Relaxed point defects in Bi3NiGe2Sb3O18 (P321)

Each is one defect in a periodic cell, named by the atoms that it adds and removes. Nearby atoms may have rearranged, and its site needn't be the most stable one. Unless it was free, the lattice is the bulk crystal's, which may come from another functional.

One Ge vacancy (Bi9Ge5Ni3O54Sb9, charge -3, atomic moments summing to 0.9 μB), loosely relaxed in r2SCAN:
80
Lattice="8.8612 0 -5.0072 -4.4306 7.674 -5.0072 4.4306 7.674 5.0072" pbc="T T T"
Ni 4.419 7.675 -7.499
O 3.122 8.537 -6.466
O 1.43 5.784 -6.428
O 4.308 6.12 -6.447
O 5.837 8.339 -6.428
O -0.177 8.682 -6.393
O 7.523 11.126 -6.42
O 4.287 11.089 -6.227
Bi 1.524 7.706 -5.048
Bi 5.852 10.236 -5.049
Bi 6.06 5.052 -4.915
O 7.568 4.033 -3.78
O 8.586 6.788 -3.794
O 1.462 4.48 -3.651
O -0.186 6.696 -3.653
O 4.323 4.134 -3.583
O 3.143 6.811 -3.584
O -3.043 6.994 -3.565
O 4.308 9.233 -3.598
O -1.309 9.349 -3.583
O 1.416 9.575 -3.576
O 8.705 11.784 -3.592
O 7.585 14.468 -3.577
O 8.791 1.566 -3.522
O 5.88 1.864 -3.471
O 5.819 6.942 -3.545
O 7.521 9.323 -3.538
O 3.127 11.881 -3.547
O 5.867 12.113 -3.542
Ge -0.002 5.113 -2.59
Ge 4.472 2.565 -2.49
Sb 7.469 2.63 -2.481
Sb 2.972 5.143 -2.535
Sb 7.398 7.546 -2.499
Sb -1.509 7.678 -2.528
Ni 4.436 7.687 -2.52
Ge -0.019 10.25 -2.491
Sb 2.955 10.204 -2.495
Ge 8.834 10.199 -2.519
Ge 4.426 12.791 -2.495
Sb 7.412 12.811 -2.493
O 1.409 0.674 -1.451
O -0.133 3.559 -1.507
O 1.408 5.784 -1.512
O -1.284 6.001 -1.509
O 5.836 8.383 -1.493
O 3.153 8.552 -1.462
O 10.299 10.852 -1.459
O -0.08 13.783 -1.474
O 5.889 3.255 -1.4
O 3.17 3.505 -1.441
O 4.3 6.143 -1.444
O 8.706 8.637 -1.447
O -0.174 8.658 -1.445
O 1.435 10.852 -1.387
O 4.296 11.215 -1.424
O 7.595 11.155 -1.408
O 3.136 13.695 -1.417
O 10.445 5.81 -1.185
O 7.459 6.106 -1.216
Bi 10.375 7.621 -0.06
Bi 5.922 5.182 -0.048
Bi 5.913 10.164 -0.038
Bi 1.426 12.83 -0.045
Bi 1.438 2.718 0.098
Bi 1.375 7.565 0.098
O 1.607 4.545 1.198
O 5.848 7.018 1.418
O 4.323 9.219 1.423
O 7.6 9.331 1.427
O 1.411 9.535 1.413
O 3.153 11.837 1.354
O 8.722 6.692 1.469
O 3.121 6.827 1.472
O 4.317 4.162 1.553
Sb 2.836 5.163 2.532
Ni 4.445 7.666 2.498
Sb 7.361 7.691 2.515
Sb 2.963 10.197 2.47
O 3.161 8.55 3.559

One interstitial O atom (Bi9Ge6Ni3O55Sb9, charge -2), loosely relaxed in r2SCAN:
82
Lattice="8.8612 0 -5.0072 -4.4306 7.674 -5.0072 4.4306 7.674 5.0072" pbc="T T T"
O 3.221 6.917 -8.455
Ni 4.47 7.699 -7.408
O 4.27 6.112 -6.452
O 7.492 11.15 -6.53
O 5.978 3.116 -6.382
O 1.437 5.82 -6.431
O 7.577 5.975 -6.403
O -0.176 8.623 -6.42
O 3.184 8.584 -6.354
O 5.886 8.357 -6.347
Bi 5.799 5.082 -5.079
Bi 1.503 7.675 -4.991
Bi 5.899 10.557 -4.831
O 6.462 12.805 -4.444
O 8.536 6.675 -3.731
O 4.299 4.084 -3.554
O 7.531 4.139 -3.642
O 1.438 4.47 -3.595
O 5.771 6.986 -3.556
O -1.287 9.265 -3.592
O 7.568 9.402 -3.561
O 1.406 9.558 -3.557
O 8.817 1.58 -3.48
O 5.875 1.801 -3.524
O -0.171 6.672 -3.542
O 3.133 6.754 -3.542
O -3.034 6.975 -3.501
O 4.25 9.195 -3.482
O 3.211 11.787 -3.479
O 8.806 11.756 -3.526
O 4.28 14.205 -3.513
Ge 8.787 5.126 -2.643
Sb 7.313 7.71 -2.551
O 5.767 11.397 -2.644
Sb 7.351 12.771 -2.611
Ge 4.439 2.495 -2.521
Sb 7.398 2.517 -2.492
Ge -0.003 5.095 -2.488
Sb 2.967 5.087 -2.485
Ni 4.397 7.639 -2.475
Ge -0.056 10.216 -2.527
Sb -1.516 7.655 -2.433
Sb 2.901 10.153 -2.399
Ge 8.92 10.213 -2.418
Ge 4.383 12.674 -2.27
O 10.215 5.939 -1.756
O 8.686 3.638 -1.46
O 7.532 6.035 -1.502
O 5.861 3.171 -1.409
O 3.145 3.425 -1.43
O -0.075 3.499 -1.442
O 1.435 5.755 -1.42
O 4.338 6.05 -1.423
O 5.792 8.353 -1.438
O 3.072 8.458 -1.398
O 8.661 8.626 -1.442
O -0.152 8.657 -1.413
O 1.324 10.87 -1.422
O 7.859 11.281 -1.258
O 3.121 13.707 -1.343
O 3.92 11.217 -1.05
Bi 5.941 10.316 -0.173
Bi 1.475 2.481 -0.006
Bi 5.947 5.092 -0.034
Bi 1.443 7.649 0.029
Bi 1.459 12.765 0.045
Bi 10.43 7.318 0.064
O 1.402 4.454 1.296
O 3.204 6.776 1.331
O 4.26 4.092 1.357
O 5.868 6.912 1.424
O 4.392 9.211 1.411
O 7.58 9.275 1.412
O 1.457 9.524 1.455
O 3.115 11.857 1.496
Sb 2.931 5.132 2.399
Ni 4.46 7.625 2.455
Sb 7.375 7.625 2.48
Sb 3.033 10.141 2.502
O 4.28 6.071 3.516
O 5.837 8.278 3.544
O 3.188 8.46 3.529

One interstitial O atom (Bi9Ge6Ni3O55Sb9, charge -1, atomic moments summing to 0.9 μB), loosely relaxed in r2SCAN:
82
Lattice="8.8612 0 -5.0072 -4.4306 7.674 -5.0072 4.4306 7.674 5.0072" pbc="T T T"
O 3.208 6.917 -8.473
Ni 4.465 7.692 -7.426
O 1.428 5.804 -6.463
O 5.917 3.141 -6.372
O 7.574 5.977 -6.417
O 4.279 6.104 -6.444
O 5.891 8.339 -6.364
O -0.172 8.637 -6.41
O 3.19 8.578 -6.365
Bi 5.84 5.112 -5.038
Bi 1.507 7.659 -4.991
Bi 5.912 10.33 -4.987
O 6.472 12.778 -4.458
O 8.573 6.672 -3.699
O 4.292 4.085 -3.565
O 7.555 4.144 -3.626
O 1.441 4.447 -3.579
O -0.16 6.653 -3.558
O 3.137 6.76 -3.552
O 5.789 6.985 -3.553
O -1.282 9.271 -3.589
O 7.568 9.363 -3.558
O 1.418 9.533 -3.556
O 8.817 1.572 -3.487
O 5.871 1.814 -3.526
O -3.034 6.97 -3.511
O 4.277 9.199 -3.51
O 3.105 11.83 -3.466
O 8.796 11.76 -3.519
O 5.688 11.564 -2.986
Ge 8.818 5.123 -2.612
Sb 7.367 12.794 -2.595
Ge 4.446 2.516 -2.498
Sb 7.403 2.52 -2.492
Ge -0.002 5.082 -2.486
Sb 2.97 5.1 -2.485
Sb -1.498 7.645 -2.467
Ni 4.407 7.643 -2.481
Sb 7.326 7.689 -2.524
Ge -0.026 10.207 -2.522
Sb 2.929 10.156 -2.426
Ge 8.878 10.209 -2.424
Ge 4.349 12.721 -2.323
O 10.248 5.927 -1.704
O 8.718 3.605 -1.452
O 7.56 6.018 -1.479
O -1.331 11.142 -1.508
O -0.136 13.746 -1.472
O 5.875 3.181 -1.407
O 3.158 3.443 -1.418
O -0.108 3.504 -1.42
O 1.431 5.754 -1.419
O 4.333 6.07 -1.431
O 5.8 8.342 -1.432
O 3.097 8.471 -1.407
O -0.161 8.649 -1.412
O 8.661 8.628 -1.407
O 1.368 10.836 -1.398
O 7.697 11.226 -1.338
O 3.121 13.716 -1.327
O 4.073 11.2 -1.165
Bi 1.479 2.503 0.005
Bi 5.938 5.103 -0.003
Bi 1.452 7.655 0.024
Bi 5.932 10.229 -0.013
Bi 1.456 12.753 0.046
Bi 10.374 7.437 0.05
O 1.422 4.459 1.327
O 4.285 4.091 1.374
O 3.203 6.782 1.357
O 5.852 6.95 1.449
O 7.577 9.285 1.436
O 8.675 6.567 1.483
O 4.359 9.21 1.452
O 1.434 9.517 1.479
O 3.128 11.832 1.477
Sb 2.955 5.129 2.416
Ni 4.445 7.634 2.489
Sb 7.36 7.644 2.519
Sb 2.989 10.151 2.535
O 5.822 8.302 3.574
O 3.157 8.47 3.566

One interstitial Ni atom (Bi9Ge6Ni4O54Sb9, charge +2, atomic moments summing to 2 μB), loosely relaxed in r2SCAN:
82
Lattice="8.8612 0 -5.0072 -4.4306 7.674 -5.0072 4.4306 7.674 5.0072" pbc="T T T"
Ni 4.431 7.674 -10.001
Ni 4.432 7.674 -7.425
O 1.425 5.828 -6.496
O 4.332 11.201 -6.499
O 5.872 3.166 -6.399
O 4.283 6.121 -6.419
O 5.851 8.32 -6.421
O 3.161 8.574 -6.421
O -0.196 8.681 -6.398
O 7.614 11.178 -6.396
Bi 5.906 5.116 -5.001
Bi 1.478 7.683 -5.003
Bi 5.91 10.229 -5.003
O 8.798 1.503 -3.592
O 5.847 1.861 -3.566
O 4.289 4.114 -3.587
O 7.616 4.163 -3.624
O 1.448 4.483 -3.594
O -0.192 6.673 -3.625
O 8.687 6.684 -3.6
O 3.138 6.825 -3.584
O -3.092 6.976 -3.595
O 5.812 6.98 -3.583
O 4.34 9.219 -3.582
O -1.308 9.35 -3.573
O 7.585 9.331 -3.59
O 1.416 9.57 -3.582
O 8.751 11.807 -3.57
O 3.161 11.852 -3.598
O 5.878 12.181 -3.62
O 7.592 14.539 -3.594
Sb 7.403 2.528 -2.526
Ge 4.435 2.562 -2.496
Ge 0.009 5.115 -2.519
Ge 8.86 5.122 -2.519
Sb 2.977 5.168 -2.536
Sb -1.508 7.673 -2.53
Ni 4.431 7.676 -2.516
Sb 7.33 7.668 -2.539
Ge -0.002 10.226 -2.495
Sb 2.985 10.187 -2.535
Ge 8.854 10.235 -2.496
Ge 4.429 12.784 -2.52
Sb 7.399 12.821 -2.525
O -1.325 5.995 -1.497
O 4.322 6.131 -1.457
O 5.823 8.351 -1.458
O 3.148 8.537 -1.457
O 1.332 0.707 -1.395
O 5.889 3.202 -1.437
O -0.128 3.548 -1.425
O 3.202 3.543 -1.399
O 1.425 5.774 -1.433
O 10.282 5.793 -1.423
O 7.58 6.021 -1.44
O 12.016 8.467 -1.392
O -0.173 8.649 -1.436
O 8.621 8.675 -1.4
O 1.466 10.806 -1.401
O 4.286 11.229 -1.435
O 7.575 11.173 -1.436
O 3.138 13.685 -1.431
O -0.051 13.843 -1.391
Bi 1.602 2.798 0.004
Bi 5.902 5.125 -0.023
Bi 1.485 7.68 -0.023
Bi 10.07 7.67 0.005
Bi 5.904 10.224 -0.025
Bi 1.622 12.567 0.007
O 1.481 4.545 1.416
O 8.62 6.683 1.408
O 3.166 6.78 1.432
O 5.839 7.025 1.431
O 4.287 9.217 1.432
O 3.198 11.793 1.413
O 4.308 4.148 1.478
O 7.547 9.333 1.472
O 1.435 9.535 1.483
Ni 4.432 7.675 2.436
Sb 7.332 7.684 2.549
Sb 2.989 5.162 2.556
Sb 2.974 10.179 2.555

One interstitial Ni atom (Bi9Ge6Ni4O54Sb9, charge +3, atomic moments summing to 1 μB), loosely relaxed in r2SCAN:
82
Lattice="8.8612 0 -5.0072 -4.4306 7.674 -5.0072 4.4306 7.674 5.0072" pbc="T T T"
Ni 4.436 7.675 -10.001
Ni 4.435 7.678 -7.407
O 1.428 5.828 -6.502
O 7.534 5.999 -6.493
O 4.336 11.195 -6.493
O 5.876 3.166 -6.396
O 4.296 6.121 -6.398
O 5.85 8.332 -6.399
O 3.156 8.569 -6.404
O -0.202 8.678 -6.406
O 7.605 11.177 -6.403
Bi 5.913 5.104 -5.008
Bi 1.466 7.681 -5.004
Bi 5.916 10.24 -5
O 8.797 1.501 -3.575
O 5.841 1.864 -3.561
O 4.299 4.122 -3.582
O 7.612 4.163 -3.61
O 1.445 4.483 -3.603
O -0.198 6.676 -3.616
O 8.687 6.682 -3.595
O 3.142 6.831 -3.592
O -3.09 6.983 -3.583
O 5.816 6.97 -3.592
O 4.346 9.216 -3.599
O 7.578 9.335 -3.595
O -1.305 9.353 -3.575
O 1.414 9.566 -3.585
O 8.755 11.804 -3.562
O 3.162 11.852 -3.601
O 5.885 12.176 -3.613
O 7.601 14.541 -3.579
Sb 7.4 2.516 -2.518
Ge 4.433 2.558 -2.5
Ge 0.005 5.117 -2.517
Ge 8.861 5.122 -2.511
Sb 2.975 5.174 -2.544
Sb -1.519 7.68 -2.526
Ni 4.436 7.675 -2.523
Sb 7.327 7.665 -2.543
Ge -0.003 10.223 -2.497
Sb 2.987 10.184 -2.541
Ge 8.856 10.235 -2.496
Ge 4.428 12.784 -2.519
Sb 7.414 12.826 -2.516
O 4.32 6.139 -1.452
O 5.824 8.353 -1.458
O 3.15 8.532 -1.469
O 1.331 0.705 -1.401
O 5.883 3.201 -1.429
O 3.189 3.542 -1.411
O -0.126 3.556 -1.431
O 1.428 5.78 -1.439
O 10.275 5.789 -1.418
O 7.573 6.019 -1.432
O 12.028 8.47 -1.403
O -0.177 8.653 -1.433
O 8.621 8.673 -1.41
O 1.472 10.805 -1.403
O 4.294 11.219 -1.441
O 7.572 11.167 -1.429
O 3.138 13.675 -1.43
O -0.05 13.846 -1.399
Bi 1.594 2.794 0.005
Bi 5.896 5.123 -0.026
Bi 1.483 7.68 -0.025
Bi 10.08 7.674 0.005
Bi 5.903 10.224 -0.022
Bi 1.615 12.569 0.001
O 1.48 4.545 1.417
O 8.622 6.682 1.408
O 3.161 6.788 1.425
O 5.838 7.018 1.415
O 4.29 9.217 1.417
O 3.191 11.798 1.412
O 4.307 4.151 1.483
O 7.547 9.327 1.462
O 1.434 9.535 1.485
Ni 4.435 7.674 2.423
Sb 7.323 7.674 2.546
Sb 2.986 5.177 2.557
Sb 2.98 10.176 2.553

One interstitial Ni atom (Bi9Ge6Ni4O54Sb9, charge +1, atomic moments summing to 1 μB), loosely relaxed in r2SCAN:
82
Lattice="8.8612 0 -5.0072 -4.4306 7.674 -5.0072 4.4306 7.674 5.0072" pbc="T T T"
Ni 4.431 7.666 -10.003
Ni 4.425 7.686 -7.418
O 1.43 5.828 -6.497
O 7.543 6.002 -6.478
O 4.32 11.205 -6.494
O 5.874 3.175 -6.409
O 4.273 6.122 -6.431
O 5.905 8.336 -6.387
O 3.131 8.595 -6.408
O -0.185 8.68 -6.403
O 7.603 11.151 -6.412
Bi 5.892 5.125 -5.024
Bi 1.488 7.682 -5.015
Bi 5.914 10.201 -5.028
O 7.553 14.509 -3.658
O 8.787 1.509 -3.591
O 5.843 1.868 -3.572
O 4.279 4.115 -3.591
O 7.606 4.172 -3.62
O 1.44 4.482 -3.585
O -0.184 6.673 -3.604
O 8.693 6.685 -3.595
O 3.138 6.82 -3.58
O -3.072 6.972 -3.609
O 5.816 6.975 -3.575
O 4.341 9.214 -3.577
O -1.296 9.341 -3.584
O 7.584 9.328 -3.599
O 1.426 9.578 -3.597
O 8.749 11.802 -3.591
O 3.161 11.855 -3.593
O 5.866 12.165 -3.61
Sb 7.398 12.831 -2.552
Sb 7.396 2.531 -2.524
Ge 4.431 2.563 -2.498
Ge 0.003 5.118 -2.505
Ge 8.859 5.12 -2.517
Sb 2.972 5.163 -2.531
Sb -1.511 7.673 -2.522
Ni 4.431 7.672 -2.513
Sb 7.335 7.673 -2.536
Ge 0.005 10.22 -2.502
Sb 2.986 10.189 -2.534
Ge 8.851 10.24 -2.5
Ge 4.434 12.784 -2.518
O 4.319 6.126 -1.452
O 5.822 8.35 -1.456
O 3.146 8.535 -1.459
O -0.138 8.64 -1.454
O 7.582 11.187 -1.452
O 1.347 0.698 -1.382
O 5.877 3.22 -1.447
O -0.128 3.547 -1.415
O 3.195 3.537 -1.401
O 1.428 5.771 -1.421
O 10.279 5.785 -1.417
O 7.58 6.026 -1.436
O 12.014 8.475 -1.4
O 8.621 8.683 -1.407
O 1.466 10.812 -1.41
O 4.282 11.228 -1.429
O 3.146 13.687 -1.428
O -0.061 13.793 -1.342
Bi 1.595 2.78 0.014
Bi 5.901 5.133 -0.01
Bi 1.502 7.677 -0.008
Bi 10.102 7.659 0.01
Bi 5.886 10.222 -0.009
Bi 1.6 12.595 0.009
O 1.48 4.53 1.432
O 8.632 6.685 1.415
O 3.162 6.761 1.429
O 5.853 7.019 1.426
O 4.28 9.274 1.392
O 3.178 11.825 1.439
O 4.308 4.145 1.476
O 7.542 9.333 1.478
O 1.432 9.538 1.479
Ni 4.44 7.678 2.425
Sb 2.98 10.183 2.542
Sb 2.995 5.158 2.57
Sb 7.334 7.682 2.551

One interstitial Bi atom (Bi10Ge6Ni3O54Sb9, charge +5), loosely relaxed in r2SCAN:
82
Lattice="8.8612 0 -5.0072 -4.4306 7.674 -5.0072 4.4306 7.674 5.0072" pbc="T T T"
Ni 4.432 7.699 -7.571
O 7.551 6.027 -6.451
O 5.83 8.306 -6.543
O 3.177 8.567 -6.48
O 5.847 3.222 -6.37
O 4.33 6.175 -6.429
O -0.156 8.647 -6.378
Bi 5.914 10.211 -5.595
Bi 5.915 5.141 -4.957
Bi 1.481 7.651 -5.046
O 8.727 6.664 -3.658
O 1.379 9.533 -3.652
O 8.767 1.566 -3.592
O 5.798 1.87 -3.585
O 7.597 4.181 -3.636
O -0.119 6.653 -3.612
O -3.041 6.972 -3.62
O -1.326 9.312 -3.622
O 7.51 9.345 -3.559
O 3.156 11.829 -3.552
O 5.872 12.074 -3.569
O 7.565 14.527 -3.633
O 4.265 4.121 -3.548
O 1.47 4.515 -3.494
O 3.179 6.806 -3.528
O 5.857 6.998 -3.524
O 4.349 9.253 -3.542
O 8.678 11.8 -3.535
Sb 7.351 2.515 -2.586
Ge 8.908 5.089 -2.586
Sb -1.482 7.623 -2.594
Ge -0.054 10.211 -2.583
Sb 7.447 7.543 -2.504
Ni 4.432 7.649 -2.488
Sb 2.801 10.184 -2.515
Bi 5.912 10.244 -2.511
Ge 8.967 10.247 -2.496
Ge 4.348 12.875 -2.508
Sb 7.453 12.956 -2.51
Ge 4.458 2.576 -2.425
Ge -0.007 5.135 -2.444
Sb 3.014 5.168 -2.417
O 8.714 3.534 -1.522
O 10.306 5.748 -1.466
O 5.864 8.412 -1.46
O 3.137 8.548 -1.473
O -0.243 8.68 -1.453
O 8.67 8.684 -1.461
O -1.278 11.188 -1.513
O 4.323 11.157 -1.462
O 5.838 13.429 -1.481
O 1.374 0.682 -1.401
O 5.912 3.208 -1.416
O 3.183 3.503 -1.366
O -0.123 3.559 -1.405
O 1.443 5.811 -1.388
O 7.635 5.958 -1.431
O 4.371 6.17 -1.394
O 11.976 8.547 -1.405
O 1.358 10.844 -1.433
O 7.493 11.148 -1.445
O 3.129 13.66 -1.363
O -0.098 13.786 -1.45
Bi 10.336 7.686 -0.053
Bi 1.47 2.562 -0.005
Bi 5.918 5.108 0.039
Bi 1.489 7.693 -0.049
Bi 1.447 12.791 0.034
Bi 5.901 10.253 0.585
O 4.306 4.128 1.386
O 1.477 4.466 1.381
O 8.636 6.69 1.431
O 3.151 6.862 1.41
O 1.442 9.597 1.442
O 3.21 11.83 1.43
O 5.83 7.026 1.473
O 4.291 9.214 1.522
O 7.574 9.328 1.537
Sb 2.996 5.203 2.425
Ni 4.424 7.67 2.545
Sb 7.335 7.658 2.595
Sb 2.956 10.233 2.576

One interstitial Bi atom (Bi10Ge6Ni3O54Sb9, charge +3), loosely relaxed in r2SCAN:
82
Lattice="8.8612 0 -5.0072 -4.4306 7.674 -5.0072 4.4306 7.674 5.0072" pbc="T T T"
Bi 4.419 7.698 -9.954
O 3.056 6.925 -8.312
O 5.775 6.86 -8.332
O 4.481 9.253 -8.293
Ni 4.438 7.673 -7.17
O 1.352 5.749 -6.382
O 4.296 11.314 -6.373
O 4.228 6.1 -6.232
O 5.905 8.266 -6.228
O 3.183 8.636 -6.225
Bi 5.958 5.074 -4.974
Bi 1.42 7.66 -4.973
Bi 5.916 10.292 -4.972
O 4.322 4.1 -3.611
O 1.465 4.472 -3.589
O 8.681 6.699 -3.595
O 3.117 6.838 -3.586
O 5.806 6.954 -3.587
O 4.36 9.226 -3.583
O 7.576 9.363 -3.615
O 1.39 9.551 -3.604
O 3.149 11.841 -3.588
O 5.949 1.86 -3.535
O 7.616 4.17 -3.54
O -0.181 6.669 -3.547
O -1.355 9.27 -3.549
O 8.7 11.891 -3.549
O 5.872 12.178 -3.539
Sb 3.009 5.165 -2.573
Sb 7.311 7.695 -2.579
Sb 2.969 10.16 -2.569
Ge 8.851 10.28 -2.553
Ge 4.475 2.538 -2.547
Ge 0.053 5.098 -2.482
Ge 8.847 5.167 -2.476
Ni 4.429 7.674 -2.533
Ge -0.037 10.205 -2.544
Ge 4.397 12.752 -2.479
Sb 7.425 2.565 -2.389
Sb -1.486 7.64 -2.409
Sb 7.362 12.822 -2.399
O -0.117 3.48 -1.457
O 3.217 3.518 -1.468
O 10.327 5.839 -1.45
O 4.351 6.119 -1.49
O 5.815 8.382 -1.492
O 3.122 8.515 -1.49
O 8.634 8.699 -1.475
O 1.441 10.813 -1.469
O 3.077 13.702 -1.456
O 4.217 0.998 -1.435
O 5.852 3.196 -1.401
O 1.483 5.704 -1.39
O -1.222 5.967 -1.391
O 7.604 6.107 -1.396
O -0.156 8.679 -1.407
O 10.315 10.829 -1.444
O 7.596 11.145 -1.407
O -1.246 11.194 -1.432
O 4.21 11.207 -1.395
Bi 1.488 7.676 -0.052
Bi 5.904 10.22 -0.056
Bi 1.714 2.921 -0.022
Bi 5.902 5.126 -0.048
Bi 9.905 7.706 -0.024
Bi 1.662 12.424 -0.02
O 4.197 4.058 1.339
O 3.196 6.717 1.275
O 5.873 7.072 1.281
O 4.224 9.22 1.27
O 7.692 9.275 1.326
O 1.406 9.685 1.328
O 1.431 4.56 1.407
O 8.631 6.631 1.394
O 3.237 11.829 1.392
Ni 4.429 7.675 2.234
Sb 2.98 5.146 2.474
Sb 7.35 7.681 2.465
Sb 2.961 10.195 2.458
O 3.038 8.42 3.346
O 4.463 6.109 3.379
O 5.774 8.493 3.36

One interstitial Bi atom (Bi10Ge6Ni3O54Sb9, charge +4, atomic moments summing to 0.9 μB), relaxed in r2SCAN:
82
Lattice="8.8612 0 -5.0072 -4.4306 7.674 -5.0072 4.4306 7.674 5.0072" pbc="T T T"
Ni 4.438 7.703 -7.569
O 5.84 8.328 -6.541
O 3.177 8.565 -6.485
O 5.862 3.218 -6.375
O 7.548 6.032 -6.448
O 4.344 6.185 -6.44
O -0.16 8.655 -6.383
Bi 5.918 10.216 -5.567
Bi 5.898 5.142 -4.961
Bi 1.498 7.655 -5.039
O 8.723 6.647 -3.654
O 8.763 1.566 -3.599
O 5.795 1.864 -3.586
O 7.592 4.173 -3.636
O -0.114 6.653 -3.606
O -3.035 6.976 -3.618
O 4.245 9.196 -3.574
O -1.326 9.312 -3.625
O 7.617 9.283 -3.583
O 1.37 9.545 -3.64
O 3.158 11.838 -3.571
O 8.685 11.8 -3.56
O 5.872 12.206 -3.589
O 7.579 14.537 -3.614
O 4.267 4.119 -3.541
O 1.464 4.488 -3.487
O 3.158 6.783 -3.53
O 5.849 6.996 -3.538
Sb 7.351 2.511 -2.588
Ge 8.905 5.084 -2.591
Sb -1.48 7.628 -2.592
Ge -0.053 10.215 -2.586
Sb 7.444 7.548 -2.502
Ni 4.416 7.634 -2.489
Sb 2.81 10.194 -2.51
Bi 5.906 10.238 -2.548
Ge 8.962 10.242 -2.495
Ge 4.361 12.878 -2.502
Sb 7.453 12.946 -2.506
Ge 4.454 2.574 -2.427
Ge -0.008 5.134 -2.44
Sb 3.005 5.157 -2.413
O 8.728 3.52 -1.529
O 10.304 5.747 -1.476
O 3.13 8.546 -1.455
O -0.24 8.682 -1.458
O -1.293 11.183 -1.521
O -0.103 13.784 -1.45
O 1.37 0.679 -1.395
O 5.914 3.206 -1.418
O 3.182 3.497 -1.36
O -0.126 3.563 -1.392
O 1.437 5.807 -1.386
O 7.638 5.946 -1.439
O 4.36 6.15 -1.392
O 5.865 8.326 -1.442
O 11.979 8.543 -1.403
O 8.684 8.671 -1.432
O 1.347 10.85 -1.434
O 4.249 11.205 -1.443
O 7.575 11.187 -1.433
O 5.848 13.441 -1.443
O 3.127 13.68 -1.368
Bi 1.469 2.558 -0.005
Bi 5.931 5.12 0.036
Bi 1.477 7.708 -0.041
Bi 10.328 7.666 -0.045
Bi 1.455 12.779 0.034
Bi 5.9 10.252 0.53
O 4.301 4.135 1.385
O 1.477 4.464 1.375
O 8.629 6.708 1.436
O 3.148 6.868 1.41
O 1.464 9.598 1.448
O 3.206 11.836 1.441
O 5.825 7.025 1.477
O 4.312 9.224 1.528
O 7.555 9.341 1.535
Sb 2.992 5.204 2.421
Ni 4.425 7.672 2.546
Sb 7.331 7.667 2.593
Sb 2.965 10.23 2.582

One interstitial Bi atom (Bi10Ge6Ni3O54Sb9, charge +2, atomic moments summing to 1 μB), loosely relaxed in r2SCAN:
82
Lattice="8.8612 0 -5.0072 -4.4306 7.674 -5.0072 4.4306 7.674 5.0072" pbc="T T T"
O 5.776 6.894 -8.374
O 3.067 6.912 -8.34
O 4.472 9.273 -8.275
Ni 4.437 7.68 -7.203
O 1.368 5.742 -6.394
O 7.636 5.989 -6.382
O 7.576 11.145 -6.442
O 4.249 6.101 -6.262
O 4.269 11.322 -6.346
O 5.892 8.266 -6.244
O 3.176 8.618 -6.236
Bi 8.828 0.066 -5.029
Bi 5.956 5.063 -4.985
Bi 1.424 7.655 -4.973
Bi 5.916 10.285 -4.977
O 4.321 4.098 -3.604
O 1.455 4.481 -3.581
O 8.688 6.699 -3.584
O 3.123 6.822 -3.592
O 5.811 6.953 -3.593
O 4.351 9.218 -3.583
O -1.348 9.267 -3.563
O 7.568 9.363 -3.612
O 1.391 9.538 -3.603
O 3.149 11.835 -3.585
O 8.7 11.884 -3.582
O 5.957 1.871 -3.543
O 7.61 4.179 -3.528
O -0.161 6.683 -3.53
O 5.875 12.164 -3.543
Sb 3.007 5.158 -2.568
Sb 7.308 7.696 -2.576
Sb 2.964 10.153 -2.565
Ge 8.86 10.288 -2.557
Ge 4.485 2.529 -2.545
Ge 0.048 5.111 -2.464
Ge 8.84 5.168 -2.46
Ni 4.428 7.666 -2.538
Ge -0.047 10.189 -2.537
Ge 4.405 12.742 -2.481
Sb 7.42 2.567 -2.385
Sb -1.492 7.644 -2.422
Sb 7.378 12.822 -2.422
O 3.217 3.51 -1.466
O 4.353 6.112 -1.49
O 5.806 8.38 -1.492
O 3.116 8.498 -1.498
O 8.637 8.698 -1.481
O 1.432 10.801 -1.474
O 10.327 10.839 -1.458
O 3.098 13.695 -1.465
O 4.256 0.985 -1.441
O 5.849 3.192 -1.395
O -0.114 3.491 -1.447
O 1.491 5.701 -1.371
O 10.307 5.837 -1.425
O 7.588 6.113 -1.388
O -0.162 8.667 -1.407
O 4.212 11.196 -1.394
O 7.626 11.161 -1.425
O -0.018 13.673 -1.438
Bi 1.701 2.914 -0.018
Bi 5.891 5.137 -0.029
Bi 1.522 7.656 -0.015
Bi 9.926 7.712 -0.032
Bi 5.867 10.228 -0.038
Bi 1.61 12.444 -0.039
O 4.209 9.359 1.176
O 3.187 6.647 1.263
O 5.903 7.049 1.28
O 7.707 9.265 1.335
O 1.4 9.695 1.319
O 4.205 4.057 1.378
O 8.657 6.63 1.397
O 3.196 11.912 1.445
O 1.426 4.527 1.466
Ni 4.445 7.702 2.177
Sb 2.978 10.221 2.42
Sb 2.987 5.147 2.522
Sb 7.361 7.677 2.472
O 3.035 8.442 3.276
O 5.834 8.502 3.387
